Relaxed surfaces of CdPAs (P43212)

Miller indices refer to the conventional cell with roughly a = 5.5 Å, c = 20.4 Å. A slab's termination, or an adsorbate's site, needn't be the most stable one. Unless it was free, the lattice is the bulk crystal's, which may come from another functional.

A (001) slab (8 As, 8 Cd and 8 P atoms), relaxed in RPBE:
24
Lattice="5.6123 0 0 0 5.6123 0 0 0 32.9208" pbc="T T F"
As 4.1 1.193 7.188
Cd 2.256 4.875 7.582
P 2.936 2.61 8.63
P 0.044 0.117 8.679
As 1.142 1.72 9.962
Cd 4.84 3.657 10.138
Cd 1.887 0.726 12.388
As 3.828 4.409 12.558
P 5.465 5.463 13.834
P 2.899 2.656 13.886
As 4.533 1.6 15.163
Cd 0.86 3.531 15.33
Cd 3.531 0.86 17.591
As 1.6 4.533 17.758
P 2.656 2.899 19.035
P 5.463 5.465 19.086
As 4.409 3.828 20.363
Cd 0.726 1.887 20.533
Cd 3.657 4.84 22.783
As 1.72 1.142 22.959
P 0.117 0.044 24.242
P 2.61 2.936 24.291
Cd 4.875 2.256 25.338
As 1.193 4.1 25.733

A (001) slab with C added as an adsorbate (8 As, 1 C, 8 Cd and 8 P atoms), relaxed in RPBE with the first 18 atoms held:
25
Lattice="5.6123 0 0 0 5.6123 0 0 0 32.9208" pbc="T T F"
As 4.1 1.193 5.938
Cd 2.256 4.875 6.332
P 0.044 0.117 7.429
P 2.936 2.61 7.38
As 1.142 1.72 8.712
Cd 4.84 3.657 8.888
Cd 1.887 0.726 11.138
As 3.828 4.409 11.308
P 2.899 2.656 12.636
P 5.465 5.463 12.584
As 4.533 1.6 13.913
Cd 0.86 3.531 14.08
Cd 3.531 0.86 16.341
As 1.6 4.533 16.508
P 2.656 2.899 17.785
P 5.463 5.465 17.836
As 4.409 3.828 19.113
Cd 0.726 1.887 19.283
Cd 3.425 4.636 21.501
As 1.756 1.034 21.7
C 2.589 1.807 23.306
P 3.338 3.335 23.726
P 1.23 0.892 24.004
Cd 5.596 3.148 24.833
As 2.078 4.675 25.305

A (001) slab with C added as an adsorbate (8 As, 1 C, 8 Cd and 8 P atoms), relaxed in RPBE with the first 18 atoms held:
25
Lattice="5.6123 0 0 0 5.6123 0 0 0 32.9208" pbc="T T F"
As 4.1 1.193 5.938
Cd 2.256 4.875 6.332
P 0.044 0.117 7.429
P 2.936 2.61 7.38
As 1.142 1.72 8.712
Cd 4.84 3.657 8.888
Cd 1.887 0.726 11.138
As 3.828 4.409 11.308
P 2.899 2.656 12.636
P 5.465 5.463 12.584
As 4.533 1.6 13.913
Cd 0.86 3.531 14.08
Cd 3.531 0.86 16.341
As 1.6 4.533 16.508
P 2.656 2.899 17.785
P 5.463 5.465 17.836
As 4.409 3.828 19.113
Cd 0.726 1.887 19.283
Cd 3.826 5.584 21.126
As 1.877 1.608 21.731
C 5.001 5.029 22.983
P 0.959 0.068 23.262
P 4.245 3.64 23.685
Cd 0.827 2.444 24.548
As 2.464 4.56 24.881

A (001) slab with C added as an adsorbate (8 As, 1 C, 8 Cd and 8 P atoms), relaxed in RPBE with the first 18 atoms held:
25
Lattice="5.6123 0 0 0 5.6123 0 0 0 32.9208" pbc="T T F"
As 4.1 1.193 5.938
Cd 2.256 4.875 6.332
P 0.044 0.117 7.429
P 2.936 2.61 7.38
As 1.142 1.72 8.712
Cd 4.84 3.657 8.888
Cd 1.887 0.726 11.138
As 3.828 4.409 11.308
P 2.899 2.656 12.636
P 5.465 5.463 12.584
As 4.533 1.6 13.913
Cd 0.86 3.531 14.08
Cd 3.531 0.86 16.341
As 1.6 4.533 16.508
P 2.656 2.899 17.785
P 5.463 5.465 17.836
As 4.409 3.828 19.113
Cd 0.726 1.887 19.283
Cd 3.447 4.794 21.484
As 1.587 1.067 21.713
P 2.614 2.775 22.971
P 5.42 5.594 23.107
Cd 4.765 2.239 24.113
C 0.097 4.487 24.349
As 1.418 3.327 24.994

A (001) slab with C added as an adsorbate (8 As, 1 C, 8 Cd and 8 P atoms, net moment 0.1 μB), relaxed in RPBE with the first 18 atoms held:
25
Lattice="5.6123 0 0 0 5.6123 0 0 0 32.9208" pbc="T T F"
As 4.1 1.193 5.938
Cd 2.256 4.875 6.332
P 0.044 0.117 7.429
P 2.936 2.61 7.38
As 1.142 1.72 8.712
Cd 4.84 3.657 8.888
Cd 1.887 0.726 11.138
As 3.828 4.409 11.308
P 2.899 2.656 12.636
P 5.465 5.463 12.584
As 4.533 1.6 13.913
Cd 0.86 3.531 14.08
Cd 3.531 0.86 16.341
As 1.6 4.533 16.508
P 2.656 2.899 17.785
P 5.463 5.465 17.836
As 4.409 3.828 19.113
Cd 0.726 1.887 19.283
As 1.547 0.828 21.648
Cd 3.817 4.875 21.682
P 3.14 2.369 22.469
P 0.142 0.064 23.337
C 2.893 3.359 23.836
Cd 5.155 2.565 24.355
As 1.56 4.248 24.886

A (001) slab with C added as an adsorbate (8 As, 1 C, 8 Cd and 8 P atoms), relaxed in RPBE with the first 18 atoms held:
25
Lattice="5.6123 0 0 0 5.6123 0 0 0 32.9208" pbc="T T F"
As 4.1 1.193 5.938
Cd 2.256 4.875 6.332
P 0.044 0.117 7.429
P 2.936 2.61 7.38
As 1.142 1.72 8.712
Cd 4.84 3.657 8.888
Cd 1.887 0.726 11.138
As 3.828 4.409 11.308
P 2.899 2.656 12.636
P 5.465 5.463 12.584
As 4.533 1.6 13.913
Cd 0.86 3.531 14.08
Cd 3.531 0.86 16.341
As 1.6 4.533 16.508
P 2.656 2.899 17.785
P 5.463 5.465 17.836
As 4.409 3.828 19.113
Cd 0.726 1.887 19.283
As 1.978 1.22 21.645
Cd 3.661 4.589 21.714
P 0.696 4.979 22.334
P 2.793 2.613 23.392
C 0.455 5.02 24.068
Cd 4.927 1.337 24.407
As 1.151 3.532 24.991

A (001) slab (8 As, 8 Cd and 8 P atoms), relaxed in RPBE with the first 18 atoms held:
24
Lattice="5.6123 0 0 0 5.6123 0 0 0 32.9208" pbc="T T F"
As 4.1 1.193 5.938
Cd 2.256 4.875 6.332
P 0.044 0.117 7.429
P 2.936 2.61 7.38
As 1.142 1.72 8.712
Cd 4.84 3.657 8.888
Cd 1.887 0.726 11.138
As 3.828 4.409 11.308
P 2.899 2.656 12.636
P 5.465 5.463 12.584
As 4.533 1.6 13.913
Cd 0.86 3.531 14.08
Cd 3.531 0.86 16.341
As 1.6 4.533 16.508
P 2.656 2.899 17.785
P 5.463 5.465 17.836
As 4.409 3.828 19.113
Cd 0.726 1.887 19.283
Cd 2.981 4.709 21.225
As 0.88 0.632 21.65
P 3.081 3.399 23.593
P 1.548 1.552 23.652
Cd 5.51 3.631 24.401
As 2.132 5.077 24.999
